Relaxed crystal structures

LaNiInRuO6 (P4/nmm), relaxed in r2SCAN+U:
{"group": "P4/nmm", "origin": 2, "cell": {"a": 5.532, "c": 7.853}, "sites": [["La", "2a", 0.75, 0.25, 0], ["Ni", "2c", 0.25, 0.25, 0.2569], ["In", "2b", 0.75, 0.25, 0.5], ["Ru", "2c", 0.25, 0.25, 0.7529], ["O", "2c", 0.25, 0.25, 0.0013], ["O", "2c", 0.25, 0.25, 0.5119], ["O", "8j", 0.0048, 0.0048, 0.7617]]}

LaNiInRuO6 (P21), relaxed in r2SCAN+U:
{"group": "P2_1", "cell": {"a": 5.362, "b": 5.515, "c": 7.879, "beta": 91.56}, "sites": [["La", "2a", 0.7383, 0.05, 0.0003], ["In", "2a", 0.7718, 0.9336, 0.4931], ["Ni", "2a", 0.2534, -0.0065, 0.7355], ["Ru", "2a", 0.739, 0.4958, 0.7394], ["O", "2a", 0.8311, 0.4806, 0.9975], ["O", "2a", 0.6148, 0.5564, 0.5038], ["O", "2a", 0.4368, 0.3045, 0.7893], ["O", "2a", 0.4458, 0.2856, 0.2026], ["O", "2a", 0.0411, 0.6993, 0.6691], ["O", "2a", 0.0707, 0.7005, 0.3184]]}

LaNiInRuO6 (C2), relaxed in r2SCAN+U:
{"group": "C2", "cell": {"a": 5.224, "b": 9.558, "c": 5.868, "beta": 106.99}, "sites": [["La", "2b", 0, 0, 0.5], ["Ni", "2a", 0, 0.1616, 0], ["Ru", "2a", 0, 0.4893, 0], ["In", "2a", 0, 0.8146, 0], ["O", "4c", 0.2422, -0.0057, 0.1896], ["O", "4c", 0.2176, 0.3322, 0.1985], ["O", "4c", 0.2306, 0.6453, 0.1948]]}

LaNiInRuO6 (P21/c), relaxed in r2SCAN+U:
{"group": "P2_1/c", "cell": {"a": 9.271, "b": 9.478, "c": 11.803, "beta": 107.46}, "sites": [["La", "4e", 0.8308, 0.2584, 0.1533], ["La", "4e", 0.4516, 0.2633, 0.165], ["In", "4e", 0.1331, 0.9476, 0.1133], ["Ru", "4e", 0.7882, 0.9356, 0.1231], ["Ni", "4e", 0.4558, 0.9426, 0.1042], ["Ru", "4e", 0.9498, 0.582, 0.0954], ["In", "4e", 0.6168, 0.5878, 0.1056], ["Ni", "4e", 0.2837, 0.5867, 0.1078], ["O", "4e", 0.9331, 0.0713, 0.0759], ["O", "4e", 0.6181, 0.083, 0.0824], ["O", "4e", 0.2814, 0.0888, 0.05], ["O", "4e", 0.9292, 0.3861, 0.0171], ["O", "4e", 0.5943, 0.3736, 0.0311], ["O", "4e", 0.2461, 0.3903, 0.021], ["O", "4e", 0.1396, 0.5241, 0.2161], ["O", "4e", 0.8327, 0.5186, 0.2095], ["O", "4e", 0.489, 0.53, 0.2215], ["O", "4e", 0.0369, 0.292, 0.3505], ["O", "4e", 0.6928, 0.2941, 0.3298], ["O", "4e", 0.3646, 0.3068, 0.3421]]}

LaNiInRuO6 (Pc), relaxed in r2SCAN+U:
{"group": "Pn", "cell": {"a": 5.382, "b": 5.552, "c": 7.83, "beta": 91.1}, "sites": [["La", "2a", 0.988, 0.7975, 0.25], ["In", "2a", 0.0216, 0.6897, 0.7463], ["Ni", "2a", 0.497, 0.7534, -0.0026], ["Ru", "2a", -0.0024, 0.2542, -0.0029], ["O", "2a", 0.1321, 0.2183, 0.2439], ["O", "2a", 0.9071, 0.3112, 0.7479], ["O", "2a", 0.6804, 0.0631, 0.0635], ["O", "2a", 0.2707, 0.4766, 0.9339], ["O", "2a", 0.6706, 0.0465, 0.437], ["O", "2a", 0.2888, 0.4748, 0.5512]]}

LaNiInRuO6 (R3), relaxed in r2SCAN+U:
{"group": "R3", "cell": {"a": 5.499, "c": 13.716}, "sites": [["La", "3a", 0, 0, 0.268], ["In", "3a", 0, 0, 0.7891], ["Ni", "3a", 0, 0, 0.0081], ["Ru", "3a", 0, 0, 0.4991], ["O", "9b", 0.584, 0.0104, 0.2395], ["O", "9b", 0.3828, 0.0113, 0.7474]]}

LaNiInRuO6 (P-1), relaxed in r2SCAN+U:
{"group": "P-1", "cell": {"a": 5.446, "b": 5.446, "c": 7.984, "alpha": 89.86, "beta": 89.84, "gamma": 86.48}, "sites": [["La", "2i", 0.9787, 0.0329, 0.2503], ["In", "2i", 0.4829, 0.523, 0.2496], ["Ni", "1d", 0.5, 0, 0], ["Ni", "1g", 0, 0.5, 0.5], ["Ru", "1c", 0, 0.5, 0], ["Ru", "1f", 0.5, 0, 0.5], ["O", "2i", 0.097, 0.5151, 0.2467], ["O", "2i", 0.4589, 0.9111, 0.2534], ["O", "2i", 0.6905, 0.3201, 0.0659], ["O", "2i", 0.8154, 0.8238, 0.4931], ["O", "2i", 0.6797, 0.3097, 0.4335], ["O", "2i", 0.8248, 0.8152, 0.0093]]}

LaNiInRuO6 (P42), relaxed in r2SCAN+U:
{"group": "P4_2", "cell": {"a": 7.71, "c": 7.896}, "sites": [["La", "2a", 0, 0, 0.777], ["La", "2b", 0.5, 0.5, 0.2254], ["In", "2c", 0, 0.5, 0.2537], ["In", "2c", 0, 0.5, 0.8053], ["Ni", "4d", 0.7552, 0.7461, 0.5054], ["Ru", "4d", 0.755, 0.2537, 0.5037], ["O", "4d", 0.6939, 0.8077, 0.251], ["O", "4d", 0.8035, 0.6926, 0.7589], ["O", "4d", 0.5025, 0.1939, 0.5673], ["O", "4d", 0.9992, 0.2952, 0.4251], ["O", "4d", 0.4933, 0.3102, 0.9677], ["O", "4d", 0.0082, 0.1921, 0.0337]]}

LaNiInRuO6 (P-1), relaxed in r2SCAN+U:
{"group": "P-1", "cell": {"a": 7.625, "b": 7.813, "c": 7.87, "alpha": 89.83, "beta": 89.89, "gamma": 89.3}, "sites": [["La", "2i", 0.2463, 0.2812, 0.2495], ["La", "2i", 0.2527, 0.7754, 0.2537], ["Ni", "1a", 0, 0, 0], ["Ni", "1e", 0.5, 0.5, 0], ["Ni", "1f", 0.5, 0, 0.5], ["Ni", "1g", 0, 0.5, 0.5], ["In", "2i", 0.2389, 0.2647, 0.748], ["In", "2i", 0.251, 0.804, 0.7493], ["Ru", "1b", 0, 0, 0.5], ["Ru", "1c", 0, 0.5, 0], ["Ru", "1d", 0.5, 0, 0], ["Ru", "1h", 0.5, 0.5, 0.5], ["O", "2i", 0.0377, 0.5579, 0.2465], ["O", "2i", 0.0557, 0.7404, 0.9439], ["O", "2i", 0.0555, 0.7536, 0.5621], ["O", "2i", 0.0654, 0.0517, 0.7474], ["O", "2i", 0.2426, 0.0317, 0.4352], ["O", "2i", 0.2488, 0.4205, 0.962], ["O", "2i", 0.2531, 0.42, 0.5338], ["O", "2i", 0.2561, 0.03, 0.0667], ["O", "2i", 0.4345, 0.0633, 0.7543], ["O", "2i", 0.4409, 0.7476, 0.5526], ["O", "2i", 0.4432, 0.7551, 0.9392], ["O", "2i", 0.446, 0.5368, 0.2574]]}

LaNiInRuO6 (P2/c), relaxed in r2SCAN+U:
{"group": "P2/n", "cell": {"a": 7.732, "b": 7.928, "c": 7.804, "beta": 89.06}, "sites": [["La", "2f", 0.75, 0.7717, 0.25], ["La", "2f", 0.75, 0.2816, 0.25], ["In", "2e", 0.25, 0.2627, 0.25], ["Ni", "2e", 0.25, 0.7453, 0.25], ["Ni", "2c", 0, 0.5, 0], ["In", "2d", 0, 0, 0.5], ["Ru", "2a", 0, 0, 0], ["Ru", "2b", 0.5, 0.5, 0], ["O", "4g", 0.5635, 0.2604, 0.932], ["O", "4g", 0.5648, 0.2346, 0.5592], ["O", "4g", 0.9598, 0.5742, 0.7481], ["O", "4g", 0.7597, 0.9103, 0.9518], ["O", "4g", 0.0677, 0.9628, 0.7546], ["O", "4g", 0.7436, 0.5369, 0.055]]}

LaNiInRuO6 (P2/c), relaxed in r2SCAN+U:
{"group": "P2/c", "cell": {"a": 7.679, "b": 7.855, "c": 10.931, "beta": 134.5}, "sites": [["La", "2e", 0, 0.2232, 0.25], ["La", "2e", 0, 0.7243, 0.25], ["Ni", "2b", 0.5, 0.5, 0], ["Ni", "2d", 0.5, 0, 0], ["In", "2f", 0.5, 0.2927, 0.25], ["In", "2f", 0.5, 0.7586, 0.25], ["Ru", "2a", 0, 0, 0], ["Ru", "2c", 0, 0.5, 0], ["O", "4g", 0.1082, 0.2502, 0.0549], ["O", "4g", 0.1759, 0.47, 0.4354], ["O", "4g", 0.186, 0.039, 0.7395], ["O", "4g", 0.2871, 0.0805, 0.539], ["O", "4g", 0.3067, 0.4354, 0.7465], ["O", "4g", 0.498, 0.2521, 0.0582]]}
